Relaxed structures from a DFT study of one CO2 molecule in amorphous SiO2

They can include metastable forms, forms that only their symmetry keeps from distorting, and reference structures, such as a clean host or a free molecule. Many lattices were held, and may come from another functional. Learned potentials proposed many of the starting structures, and made any amorphous part.

A cell of the film with one added CO2 (1 C, 74 O and 36 Si atoms), relaxed in r2SCAN+rVV10:
111
Lattice="11.7281 0.0129 -0.0083 0.0129 11.4017 0.174 -0.0083 0.174 11.5722" pbc="T T T"
Si 3.381 1.852 0.239
Si 11.45 8.792 0.195
Si 2.343 10.341 0.234
O 2.434 0.551 0.276
O 3.625 5.299 0.422
Si 5.232 5.393 0.508
O 0.789 9.95 0.509
O 8.763 6.427 0.841
O 7.829 11.149 0.94
O 11.347 3.279 1.031
O 3.241 9.52 1.311
O 10.841 8.02 1.499
O 5.855 9.419 1.561
O 3.861 2.464 1.67
Si 9.351 7.481 1.921
Si 7.337 9.968 1.933
O 8.362 8.741 2.037
O 5.495 5.644 2.088
O 4.399 0.044 2.305
Si 4.475 9.861 2.295
Si 0.072 3.66 2.533
Si 4.525 1.534 2.824
O 1.617 3.271 2.755
O 11.627 5.255 2.9
O 1.685 7.796 2.872
O 6.107 1.781 3.074
C 1.234 8.807 3.248
O 8.727 1.35 3.339
O 9.479 6.683 3.327
O 7.176 10.666 3.388
O 10.85 2.823 3.494
Si 4.947 5.552 3.622
O 0.795 9.832 3.6
Si 7.256 0.793 3.695
O 3.84 4.391 3.776
O 4.383 9.308 3.798
Si 2.711 3.253 3.956
Si 10.792 6.037 4.044
O 3.565 1.861 4.089
Si 9.449 2.535 4.184
O 8.357 3.744 4.188
O 4.231 6.843 4.258
O 6.291 5.369 4.493
O 11.473 7.296 4.83
Si 4.118 8.262 4.991
Si 7.327 4.425 5.248
O 10.49 4.975 5.244
O 7.056 0.778 5.29
O 1.821 3.392 5.297
O 2.633 8.577 5.577
O 9.765 2.099 5.701
O 6.446 3.278 5.969
O 9.584 8.824 5.993
Si 10.899 7.902 6.233
O 5.12 8.389 6.261
O 8.171 5.246 6.369
Si 6.689 1.777 6.5
Si 9.762 5.265 6.683
Si 2.076 3.706 6.847
O 2.273 5.316 6.94
O 9.379 11.142 6.92
O 0.393 8.662 6.96
Si 9.397 1.298 7.053
Si 2.002 8.803 7.051
Si 8.809 9.669 7.139
O 5.343 1.227 7.151
O 10.312 6.701 7.155
O 7.192 9.609 7.158
O 3.411 2.993 7.357
O 7.926 1.777 7.548
Si 5.806 8.899 7.637
O 2.378 10.228 7.714
O 0.861 3.235 7.791
O 10.119 4.188 7.814
O 2.688 7.676 8.023
O 10.523 1.631 8.153
Si 4.376 2.018 8.169
Si 2.231 6.159 8.309
Si 11.135 3.1 8.446
O 4.859 9.927 8.478
O 9.295 9.137 8.596
O 6.137 7.662 8.653
O 0.699 6.213 8.827
O 3.531 0.823 8.862
Si 3.437 10.61 8.893
O 5.314 2.948 9.127
O 3.074 5.383 9.456
O 11.212 3.269 10.042
O 7.876 6.116 9.98
O 8.451 11.211 10.035
Si 6.812 7.349 10.097
Si 8.857 9.636 10.065
O 2.861 10.109 10.325
O 10.414 6.182 10.441
Si 0.246 6.42 10.357
Si 5.866 2.756 10.646
O 7.61 8.707 10.571
O 7.299 2.041 10.716
O 0.536 7.931 10.833
Si 2.607 4.84 10.927
O 2.66 3.22 10.975
O 10.131 9.539 11.035
Si 8.311 0.851 11.109
Si 9.012 5.738 11.068
O 4.828 1.639 11.212
O 5.748 6.845 11.216
O 1.127 5.398 11.255
Si 10.336 3.095 11.396
O 9.1 4.161 11.394
O 9.708 1.599 11.483
O 5.853 4.175 11.459

A cell of the film with one added CO2 (1 C, 74 O and 36 Si atoms), relaxed in r2SCAN+rVV10:
111
Lattice="11.7281 0.0129 -0.0083 0.0129 11.4017 0.174 -0.0083 0.174 11.5722" pbc="T T T"
O 2.519 0.465 0.227
Si 3.424 1.793 0.197
Si 11.508 8.759 0.213
Si 2.415 10.249 0.247
O 3.652 5.25 0.341
Si 5.255 5.365 0.452
O 0.847 9.918 0.506
O 8.781 6.458 0.883
O 7.849 11.168 0.924
O 11.368 3.25 1.106
O 3.263 9.438 1.381
O 10.905 8.009 1.531
O 5.907 9.413 1.547
O 3.833 2.439 1.634
Si 9.404 7.507 1.949
Si 7.38 9.985 1.923
O 5.469 5.597 2.042
O 8.43 8.782 2.042
Si 4.529 9.838 2.302
O 4.446 11.427 2.436
Si 0.087 3.649 2.609
Si 4.553 1.523 2.762
O 1.626 3.239 2.823
O 6.139 1.803 2.951
O 11.667 5.255 2.954
O 8.728 1.411 3.403
O 9.523 6.72 3.363
O 7.223 10.696 3.37
O 10.85 2.859 3.604
Si 4.913 5.562 3.573
Si 7.248 0.829 3.66
O 3.847 4.372 3.809
O 4.528 9.329 3.824
Si 2.75 3.199 3.993
O 3.64 1.83 4.062
O 8.349 3.869 4.119
Si 10.835 6.073 4.079
O 4.145 6.863 4.137
Si 9.405 2.631 4.231
O 6.265 5.49 4.45
O 11.555 7.332 4.827
Si 4.147 8.252 4.949
O 6.911 0.821 5.233
Si 7.305 4.531 5.182
O 1.883 3.23 5.35
O 10.495 5.037 5.3
O 2.67 8.611 5.517
O 9.562 2.268 5.796
O 6.403 3.368 5.853
O 9.733 9.002 5.941
Si 10.969 7.983 6.203
O 5.135 8.28 6.243
O 8.128 5.352 6.318
Si 6.494 1.856 6.393
Si 9.706 5.388 6.695
O 0.442 0.39 6.751
O 5.081 1.376 6.947
Si 1.918 3.616 6.896
O 2.14 5.225 6.917
O 9.252 11.261 6.943
O 0.478 8.68 6.973
Si 2.094 8.751 7.016
Si 9.148 1.41 7.103
O 10.266 6.836 7.118
O 7.254 9.493 7.06
Si 8.853 9.723 7.099
O 7.638 1.786 7.539
Si 5.886 8.789 7.588
O 3.121 2.924 7.679
O 0.58 3.212 7.687
O 2.547 10.118 7.746
O 9.977 4.384 7.918
O 2.747 7.565 7.929
C 0.39 11.467 8.046
Si 4.286 1.983 8.209
O 10.159 1.808 8.288
Si 2.2 6.094 8.268
Si 10.929 3.216 8.493
O 9.37 9.2 8.549
O 5.007 9.835 8.485
O 6.228 7.553 8.598
O 0.689 6.224 8.834
O 3.655 0.687 8.94
Si 3.584 10.479 8.948
O 5.318 2.884 9.094
O 0.317 11.152 9.17
O 3.06 5.315 9.395
O 7.932 6.077 10.015
Si 8.925 9.621 10.041
O 8.526 11.198 10.042
O 11.176 3.341 10.079
Si 6.869 7.31 10.071
Si 0.282 6.389 10.385
O 3.007 9.959 10.374
O 10.45 6.174 10.516
O 7.662 8.686 10.501
Si 5.912 2.73 10.604
O 7.359 2.041 10.656
O 2.693 3.144 10.913
Si 2.628 4.765 10.87
O 0.614 7.88 10.885
O 10.177 9.459 11.03
Si 8.359 0.854 11.095
Si 9.045 5.737 11.137
O 4.902 1.619 11.224
O 1.156 5.321 11.233
O 5.781 6.831 11.183
O 5.895 4.16 11.4
O 9.742 1.603 11.514
Si 10.351 3.106 11.463
O 9.116 4.17 11.512

A cell of the film with one added CO2 (1 C, 74 O and 36 Si atoms), relaxed in r2SCAN+rVV10:
111
Lattice="11.7281 0.0129 -0.0083 0.0129 11.4017 0.174 -0.0083 0.174 11.5722" pbc="T T T"
O 9.575 1.571 0.021
Si 3.478 1.747 0.191
Si 2.568 10.137 0.221
O 2.703 0.342 0.258
O 3.631 5.249 0.299
O 1 9.777 0.437
Si 5.229 5.404 0.452
C 0.129 0.663 0.702
O 8.774 6.571 0.816
O 7.725 11.25 0.895
O 11.288 3.384 1.01
O 3.376 9.316 1.363
O 10.971 7.985 1.45
O 3.834 2.361 1.648
O 5.97 9.363 1.586
O 11.712 0.486 1.836
Si 9.448 7.578 1.888
Si 7.409 10.032 1.915
O 8.558 8.915 1.98
O 5.405 5.624 2.05
Si 4.587 9.759 2.339
Si 0.049 3.716 2.515
O 4.449 11.342 2.523
O 1.575 3.238 2.713
Si 4.494 1.454 2.819
O 11.691 5.316 2.896
O 6.062 1.779 3.058
O 8.697 1.434 3.313
O 9.537 6.777 3.293
O 7.235 10.705 3.377
O 10.794 2.934 3.485
Si 4.85 5.519 3.582
Si 7.246 0.837 3.677
O 3.803 4.305 3.751
O 4.56 9.213 3.841
Si 2.656 3.179 3.925
Si 10.833 6.108 4.018
O 3.498 1.78 4.058
Si 9.397 2.623 4.165
O 8.294 3.822 4.157
O 4.055 6.779 4.206
O 6.197 5.415 4.462
O 11.553 7.336 4.809
Si 4.12 8.185 4.989
Si 7.262 4.499 5.214
O 10.451 5.05 5.199
O 7.025 0.831 5.268
O 1.753 3.307 5.261
O 2.671 8.631 5.571
O 9.694 2.176 5.684
O 9.674 8.906 5.935
O 6.406 3.342 5.954
Si 10.948 7.94 6.199
O 8.111 5.361 6.301
O 5.144 8.202 6.25
Si 6.63 1.831 6.466
Si 9.702 5.346 6.624
Si 1.98 3.652 6.809
O 2.255 5.255 6.851
O 9.323 11.201 6.874
Si 9.322 1.353 7.026
O 0.431 8.665 6.973
O 7.235 9.521 7.03
O 5.276 1.269 7.089
O 10.29 6.762 7.109
Si 2.038 8.777 7.053
Si 8.841 9.696 7.079
O 3.254 2.881 7.377
O 7.85 1.812 7.531
Si 5.86 8.834 7.558
O 10.005 4.248 7.75
O 0.738 3.285 7.763
O 2.409 10.175 7.775
O 2.7 7.595 7.977
O 10.426 1.691 8.146
Si 4.316 1.992 8.158
Si 2.222 6.08 8.233
O 4.943 9.931 8.335
Si 11.009 3.174 8.42
O 9.324 9.196 8.549
O 6.17 7.675 8.658
O 0.686 6.127 8.753
O 3.594 0.749 8.911
Si 3.542 10.539 8.882
O 5.229 2.981 9.08
O 3.059 5.257 9.354
O 11.02 3.4 10.009
O 7.904 6.186 9.964
Si 8.955 9.658 10.047
Si 6.843 7.41 10.104
O 8.585 11.242 10.068
Si 0.274 6.32 10.296
O 3.124 9.924 10.326
O 7.325 2.089 10.504
O 10.435 6.173 10.453
Si 5.892 2.802 10.556
O 7.674 8.764 10.552
Si 2.626 4.718 10.836
O 0.64 7.815 10.764
O 2.703 3.093 10.929
O 10.272 9.492 10.965
Si 8.276 0.919 11.073
O 0.263 1.055 11.134
Si 9.008 5.828 11.082
O 4.956 1.647 11.203
O 1.141 5.261 11.163
O 5.774 6.887 11.219
Si 10.227 3.214 11.409
O 5.891 4.21 11.388
O 8.997 4.271 11.481
Si 11.576 8.872 11.695

A cell of the film with one added CO2 (1 C, 74 O and 36 Si atoms), relaxed in r2SCAN+rVV10:
111
Lattice="11.7281 0.0129 -0.0083 0.0129 11.4017 0.174 -0.0083 0.174 11.5722" pbc="T T T"
O 2.528 0.485 0.327
Si 3.421 1.819 0.266
Si 11.476 8.774 0.29
Si 2.397 10.279 0.304
O 3.635 5.251 0.453
Si 5.238 5.387 0.539
O 0.809 9.965 0.513
O 8.808 6.498 0.925
O 7.855 11.188 0.992
O 11.376 3.276 1.113
O 3.234 9.445 1.427
O 10.896 8.07 1.642
O 5.878 9.461 1.585
O 3.81 2.447 1.713
Si 9.389 7.541 2.019
Si 7.355 10.01 1.983
O 5.473 5.655 2.119
O 8.392 8.797 2.118
Si 4.5 9.843 2.358
O 4.388 11.424 2.549
Si 0.072 3.684 2.619
Si 4.5 1.526 2.855
O 1.606 3.28 2.867
O 11.639 5.288 2.964
O 6.082 1.812 3.054
O 8.695 1.441 3.378
O 9.492 6.731 3.42
O 7.184 10.719 3.431
O 10.824 2.883 3.591
Si 4.906 5.577 3.646
Si 7.23 0.855 3.713
O 3.864 4.363 3.833
O 4.519 9.284 3.86
Si 2.725 3.239 4.04
O 3.567 1.841 4.141
Si 10.818 6.086 4.112
Si 9.398 2.622 4.243
O 8.335 3.856 4.211
O 4.097 6.84 4.24
O 6.254 5.494 4.526
O 11.538 7.341 4.864
Si 4.127 8.248 5.02
O 6.99 0.869 5.302
Si 7.306 4.553 5.263
O 10.495 5.034 5.321
O 1.873 3.353 5.401
O 2.675 8.672 5.605
O 9.641 2.171 5.772
O 6.431 3.399 5.982
O 9.678 8.933 6.024
Si 10.963 7.968 6.258
O 5.133 8.261 6.295
O 8.144 5.407 6.361
Si 6.585 1.88 6.489
Si 9.724 5.378 6.728
Si 1.995 3.714 6.952
O 2.264 5.316 7
O 0.461 8.701 6.996
O 9.296 11.204 7.021
O 5.189 1.372 7.059
Si 9.251 1.365 7.118
Si 2.064 8.835 7.093
O 7.209 9.536 7.102
O 10.332 6.793 7.188
Si 8.818 9.687 7.175
O 7.769 1.813 7.594
Si 5.857 8.806 7.638
O 3.201 2.95 7.665
O 0.657 3.349 7.754
O 2.461 10.237 7.806
O 9.958 4.313 7.904
O 2.738 7.679 8.04
O 10.338 1.758 8.241
Si 4.342 2.019 8.266
Si 2.246 6.18 8.358
Si 10.986 3.221 8.505
O 4.941 9.843 8.506
O 9.242 9.116 8.635
O 6.208 7.591 8.669
O 0.722 6.269 8.897
O 3.716 0.732 9.009
Si 3.553 10.539 8.984
O 11.543 10.553 9.028
O 5.339 2.936 9.176
C 0.384 11.499 9.374
O 3.091 5.391 9.495
O 0.971 1.035 9.556
O 11.132 3.386 10.096
O 7.906 6.118 10.085
Si 6.829 7.339 10.148
Si 8.869 9.608 10.123
O 8.529 11.203 10.107
Si 0.275 6.402 10.438
O 2.957 10.02 10.41
O 10.44 6.174 10.526
O 7.586 8.721 10.621
O 7.357 2.058 10.729
Si 5.915 2.761 10.69
Si 2.63 4.793 10.946
O 2.706 3.171 10.969
O 0.586 7.882 10.987
O 10.114 9.421 11.121
Si 8.356 0.867 11.155
Si 9.04 5.767 11.182
O 5.734 6.845 11.243
O 4.904 1.649 11.304
O 1.147 5.331 11.285
O 9.749 1.622 11.538
Si 10.337 3.137 11.487
O 5.895 4.183 11.499
O 9.1 4.199 11.569

A cell of the film with one added CO2 (1 C, 74 O and 36 Si atoms), relaxed in r2SCAN+rVV10:
111
Lattice="11.5768 0.2785 -0.1733 0.2785 11.6497 -0.3982 -0.1733 -0.3982 12.0152" pbc="T T T"
O 3.811 11.724 -0.445
O 2.83 7.269 -0.086
O 5.139 8.741 -0.088
Si 1.223 6.984 0.017
Si 5.293 3.135 0.099
O 0.283 8.314 0.127
Si 11.212 0.364 0.202
Si 0.326 3.049 0.614
Si 3.819 8.281 0.735
O 11.578 1.792 0.849
O 2.913 9.639 0.8
O 10.866 10.91 0.796
O 4.297 4.177 0.868
O 9.353 8.651 0.966
Si 10.853 9.312 1.015
O 1.836 3.336 1.089
O 5.777 2.041 1.214
O 10.863 4.283 1.185
O 1.042 6.253 1.431
Si 3.125 3.778 1.934
O 9.444 6.253 2.022
O 7.102 7.456 1.991
O 4.396 7.637 2.114
Si 8.702 7.676 2.115
Si 10.424 5.075 2.507
O 11.302 9.153 2.568
Si 5.149 1.794 2.711
O 3.695 2.521 2.785
O 2.746 4.987 2.941
Si 5.815 7.851 2.915
Si 1.469 5.988 2.958
O 4.885 0.255 3.143
O 5.953 9.435 3.169
O 9.63 4.062 3.441
O 0.116 5.324 3.557
O 9.024 8.345 3.574
O 1.439 0.029 3.676
O 6.182 2.54 3.703
C 1.185 1.158 3.843
O 1.823 7.34 3.758
Si 10.366 9.2 3.9
Si 5.472 10.782 3.884
O 0.925 2.286 4.007
O 5.867 6.999 4.295
O 9.907 10.694 4.292
O 9.496 1.688 4.464
Si 9.457 3.28 4.809
O 6.682 11.377 4.753
O 4.29 10.391 4.913
O 11.276 8.514 5.042
Si 6.428 3.253 5.128
Si 1.284 7.897 5.188
O 7.969 3.673 5.316
O 5.494 4.558 5.282
Si 9.576 0.434 5.482
O 2.072 9.237 5.595
Si 5.631 6.136 5.652
O 10.55 3.685 5.955
Si 3.253 10.189 6.13
O 1.562 6.689 6.218
O 6.123 2.144 6.269
O 4.246 6.665 6.3
Si 6.707 0.645 6.431
O 10.922 0.63 6.357
O 8.324 0.547 6.529
O 6.845 6.26 6.732
O 2.439 0.019 6.894
Si 2.864 6.347 7.097
O 2.823 4.8 7.479
O 3.833 9.537 7.511
Si 10.273 3.91 7.553
O 9.059 4.944 7.56
O 5.95 0.097 7.743
Si 10.886 1.103 7.908
O 3.202 2.324 7.953
Si 7.85 5.899 7.96
O 9.946 2.417 8.135
Si 2.355 0.974 8.187
O 10.609 11.46 8.299
O 2.761 7.288 8.411
O 7.16 9.539 8.393
O 0.8 1.271 8.502
O 11.46 4.514 8.483
O 8.513 7.284 8.484
Si 3.259 3.782 8.644
Si 6.755 11.072 8.703
Si 3.605 8.601 8.826
O 4.717 4.177 9.193
O 7.125 5.085 9.158
O 5.053 8.078 9.31
Si 8.117 8.599 9.314
O 2.96 0.243 9.479
Si 9.558 11.164 9.484
O 7.826 0.167 9.597
O 9.386 9.547 9.711
O 2.206 3.863 9.864
O 5.635 11.181 9.854
Si 0.64 4.179 10.094
Si 5.911 4.705 10.14
O 2.842 9.291 10.078
O 7.285 8.122 10.63
Si 4.029 0.356 10.669
Si 5.741 7.647 10.707
O 0.542 5.628 10.837
O 5.548 6.061 10.935
O 4.33 1.902 10.971
O 0.04 2.998 11.044
O 9.873 0.266 11.159
O 6.234 3.588 11.291
O 1.068 10.718 11.318
Si 2.554 10.124 11.451

A cell of the film with one added CO2 (1 C, 74 O and 36 Si atoms), relaxed in r2SCAN+rVV10:
111
Lattice="11.5768 0.2785 -0.1733 0.2785 11.6497 -0.3982 -0.1733 -0.3982 12.0152" pbc="T T T"
O 3.83 11.703 -0.428
O 2.836 7.255 -0.068
O 5.149 8.727 -0.076
Si 1.222 6.989 0.014
Si 5.315 3.112 0.103
O 0.294 8.328 0.126
Si 11.22 0.36 0.177
Si 0.314 3.062 0.552
Si 3.828 8.27 0.747
O 11.579 1.807 0.765
O 4.317 4.17 0.849
O 2.921 9.627 0.815
O 10.886 10.922 0.799
O 1.832 3.374 0.994
O 9.368 8.661 0.977
Si 10.868 9.325 1.02
O 10.859 4.292 1.145
O 5.774 2.023 1.234
O 1.018 6.266 1.431
Si 3.111 3.77 1.873
O 9.457 6.258 2.022
O 7.116 7.463 2.004
O 4.408 7.635 2.129
Si 8.717 7.681 2.122
Si 10.42 5.057 2.479
O 11.322 9.165 2.575
Si 5.102 1.78 2.714
O 3.642 2.499 2.73
O 2.727 4.958 2.907
Si 1.459 5.972 2.947
Si 5.828 7.852 2.928
O 4.842 0.241 3.153
O 5.967 9.436 3.186
O 9.615 4.033 3.392
O 0.12 5.274 3.547
O 9.046 8.343 3.582
O 0.671 2.167 3.739
O 6.099 2.537 3.732
O 1.822 7.306 3.773
Si 10.384 9.203 3.907
Si 5.471 10.782 3.895
O 5.876 6.993 4.304
O 9.923 10.694 4.3
O 9.398 1.689 4.477
C 1.361 2.442 4.644
O 6.678 11.413 4.742
Si 9.407 3.287 4.775
O 4.304 10.371 4.934
O 11.293 8.512 5.049
Si 6.395 3.265 5.138
Si 1.296 7.872 5.206
O 7.93 3.736 5.261
O 5.449 4.559 5.308
Si 9.565 0.437 5.484
O 2.054 2.721 5.539
O 2.101 9.205 5.616
Si 5.614 6.137 5.662
O 10.528 3.69 5.905
O 1.556 6.657 6.235
Si 3.279 10.162 6.162
O 10.927 0.671 6.327
O 6.172 2.163 6.302
O 4.231 6.687 6.297
Si 6.717 0.648 6.44
O 8.33 0.504 6.557
O 6.821 6.252 6.75
O 2.468 -0.009 6.929
Si 2.868 6.33 7.111
Si 10.279 3.929 7.514
O 2.873 4.783 7.492
O 9.054 4.947 7.522
O 3.863 9.507 7.538
O 5.936 0.084 7.733
Si 10.906 1.126 7.885
O 3.274 2.296 8.035
Si 7.842 5.883 7.959
O 9.965 2.439 8.109
Si 2.38 0.968 8.206
O 10.627 11.482 8.272
O 11.469 4.551 8.433
O 2.757 7.27 8.424
O 7.146 9.52 8.378
O 0.821 1.296 8.472
O 8.503 7.264 8.489
Si 3.286 3.776 8.676
Si 6.749 11.056 8.689
Si 3.623 8.567 8.849
O 7.147 5.049 9.161
O 4.722 4.198 9.257
O 5.062 8.017 9.33
Si 8.118 8.594 9.298
Si 9.568 11.154 9.443
O 2.933 0.219 9.515
O 7.829 0.148 9.567
O 9.402 9.535 9.649
O 5.634 11.163 9.845
O 2.195 3.875 9.859
Si 0.629 4.207 10.058
O 2.867 9.263 10.1
Si 5.951 4.691 10.174
O 7.303 8.149 10.636
Si 4.032 0.336 10.678
Si 5.772 7.634 10.731
O 0.54 5.649 10.82
O 4.35 1.88 10.976
O -0.002 3.027 10.987
O 5.636 6.048 10.989
O 9.872 0.227 11.136
O 6.271 3.555 11.307
O 1.081 10.699 11.312
Si 2.567 10.11 11.461

A cell of the film with one added CO2 (1 C, 74 O and 36 Si atoms), relaxed in r2SCAN+rVV10:
111
Lattice="11.5768 0.2785 -0.1733 0.2785 11.6497 -0.3982 -0.1733 -0.3982 12.0152" pbc="T T T"
O 3.822 11.705 -0.439
O 2.834 7.256 -0.079
O 5.145 8.724 -0.094
Si 1.221 7 0.012
Si 5.284 3.126 0.103
O 0.299 8.343 0.123
Si 11.248 0.367 0.171
Si 0.338 3.065 0.586
Si 3.83 8.267 0.736
O 2.926 9.626 0.804
O 10.883 10.937 0.789
O 4.313 4.191 0.867
O 0.069 1.517 0.96
O 9.372 8.66 0.957
Si 10.864 9.335 1.013
O 1.837 3.394 1.072
O 5.73 2.018 1.225
O 10.86 4.274 1.172
O 8.74 1.907 1.447
O 1.015 6.279 1.429
C 8.254 0.946 1.893
Si 3.128 3.811 1.924
O 8.037 11.631 1.938
O 9.455 6.262 2.017
O 7.112 7.471 1.978
O 4.409 7.631 2.116
Si 8.712 7.687 2.103
Si 10.428 5.074 2.489
O 11.306 9.187 2.571
Si 5.094 1.787 2.728
O 3.669 2.558 2.795
O 2.759 5.029 2.923
Si 1.465 6.006 2.948
Si 5.83 7.861 2.91
O 4.802 0.258 3.174
O 5.952 9.445 3.164
O 9.645 4.065 3.437
O 0.131 5.301 3.544
O 9.027 8.354 3.563
O 6.163 2.514 3.703
O 1.808 7.353 3.761
Si 10.363 9.21 3.901
Si 5.449 10.779 3.889
O 5.891 7.005 4.288
O 9.909 10.697 4.31
O 9.461 1.694 4.456
Si 9.439 3.288 4.801
O 6.643 11.391 4.768
O 4.273 10.347 4.911
O 11.263 8.505 5.04
Si 6.412 3.255 5.117
Si 1.271 7.889 5.2
O 7.95 3.695 5.287
O 5.475 4.56 5.252
Si 9.566 0.445 5.483
Si 5.625 6.134 5.634
O 2.055 9.226 5.628
O 10.54 3.676 5.945
Si 3.256 10.166 6.146
O 1.553 6.668 6.214
O 10.914 0.66 6.346
O 6.125 2.164 6.278
O 4.235 6.672 6.267
Si 6.695 0.658 6.437
O 8.312 0.551 6.527
O 6.824 6.238 6.732
O 2.457 -0.002 6.913
Si 2.868 6.332 7.08
O 2.855 4.78 7.45
Si 10.272 3.914 7.545
O 9.053 4.942 7.543
O 3.852 9.51 7.518
O 5.948 0.115 7.759
Si 10.889 1.108 7.901
O 3.208 2.31 7.975
Si 7.839 5.886 7.953
O 9.955 2.425 8.142
Si 2.36 0.959 8.197
O 10.606 11.451 8.265
O 2.77 7.262 8.402
O 7.149 9.541 8.397
O 0.804 1.261 8.502
O 11.462 4.536 8.462
O 8.495 7.278 8.467
Si 3.269 3.78 8.639
Si 6.758 11.078 8.71
Si 3.624 8.567 8.826
O 4.724 4.172 9.2
O 7.135 5.066 9.159
O 5.068 8.031 9.307
Si 8.113 8.594 9.304
O 2.957 0.224 9.491
Si 9.571 11.149 9.461
O 7.837 0.159 9.603
O 9.392 9.534 9.686
O 2.207 3.9 9.847
O 5.646 11.193 9.868
Si 0.64 4.209 10.074
Si 5.926 4.684 10.147
O 2.871 9.259 10.082
O 7.295 8.118 10.63
Si 4.028 0.35 10.677
Si 5.758 7.623 10.712
O 0.536 5.656 10.824
O 4.306 1.902 10.979
O 0.044 3.027 11.02
O 5.581 6.038 10.956
O 9.907 0.247 11.127
O 6.24 3.555 11.29
O 1.086 10.681 11.294
Si 2.573 10.101 11.446

A cell of the film with one added CO2 (1 C, 74 O and 36 Si atoms), relaxed in r2SCAN+rVV10:
111
Lattice="11.5768 0.2785 -0.1733 0.2785 11.6497 -0.3982 -0.1733 -0.3982 12.0152" pbc="T T T"
O 3.812 11.723 -0.444
O 2.844 7.275 -0.09
O 5.155 8.745 -0.085
O 7.681 11.083 -0.135
Si 1.236 6.99 0.006
Si 5.298 3.13 0.102
O 0.294 8.322 0.118
Si 11.203 0.372 0.201
Si 0.322 3.061 0.577
Si 3.83 8.289 0.733
O 11.555 1.814 0.822
O 2.917 9.643 0.799
O 10.869 10.907 0.8
O 4.299 4.177 0.856
O 9.37 8.635 0.978
Si 10.87 9.306 1.019
C 7.892 11.349 0.981
O 1.825 3.354 1.074
O 10.867 4.333 1.116
O 5.772 2.04 1.232
O 1.047 6.278 1.428
Si 3.121 3.783 1.915
O 7.105 7.474 1.994
O 9.421 6.229 2.067
O 4.401 7.657 2.12
Si 8.706 7.667 2.131
O 8.096 11.614 2.101
Si 10.439 5.057 2.48
O 11.316 9.151 2.574
Si 5.117 1.795 2.727
O 3.672 2.53 2.775
O 2.756 4.997 2.922
Si 1.478 5.994 2.949
Si 5.819 7.869 2.922
O 4.84 0.251 3.138
O 5.965 9.453 3.178
O 9.724 3.958 3.38
O 0.132 5.301 3.535
O 9.03 8.347 3.581
O 6.14 2.531 3.732
O 1.829 7.334 3.768
Si 10.377 9.194 3.908
Si 5.458 10.796 3.89
O 5.873 7.01 4.298
O 9.938 10.682 4.312
O 9.44 1.68 4.515
Si 9.455 3.278 4.788
O 6.645 11.431 4.757
O 4.278 10.375 4.911
O 11.278 8.489 5.045
Si 6.44 3.28 5.125
O 7.971 3.768 5.215
Si 1.287 7.884 5.199
O 5.481 4.568 5.289
Si 9.575 0.415 5.508
O 2.067 9.229 5.607
Si 5.626 6.146 5.653
O 10.544 3.697 5.935
Si 3.252 10.18 6.141
O 1.561 6.674 6.226
O 6.228 2.193 6.306
O 4.24 6.686 6.293
O 10.921 0.625 6.375
Si 6.721 0.659 6.445
O 8.327 0.475 6.563
O 6.831 6.264 6.741
O 2.442 0.007 6.909
Si 2.871 6.344 7.099
Si 10.27 3.921 7.537
O 2.856 4.792 7.463
O 9.04 4.935 7.547
O 3.835 9.527 7.52
O 5.932 0.107 7.737
Si 10.89 1.118 7.915
O 3.228 2.315 7.952
Si 7.848 5.905 7.959
O 9.943 2.431 8.124
Si 2.354 0.981 8.184
O 10.631 11.488 8.335
O 2.76 7.278 8.417
O 7.142 9.536 8.395
O 0.804 1.313 8.482
O 11.459 4.537 8.461
O 8.527 7.292 8.454
Si 3.281 3.777 8.635
Si 6.743 11.073 8.692
Si 3.603 8.592 8.835
O 4.734 4.17 9.196
O 7.133 5.109 9.176
O 5.048 8.064 9.319
Si 8.116 8.596 9.299
O 2.921 0.256 9.497
Si 9.545 11.167 9.483
O 7.821 0.17 9.566
O 9.385 9.546 9.684
O 2.213 3.873 9.84
O 5.604 11.181 9.82
Si 0.647 4.189 10.067
O 2.835 9.288 10.081
Si 5.921 4.704 10.151
O 7.298 8.072 10.607
Si 4.016 0.358 10.664
Si 5.748 7.633 10.71
O 0.556 5.631 10.829
O 4.336 1.898 10.976
O 0.051 2.996 11.004
O 5.537 6.05 10.955
O 9.839 0.253 11.181
O 6.246 3.58 11.297
O 1.063 10.725 11.324
Si 2.55 10.129 11.449
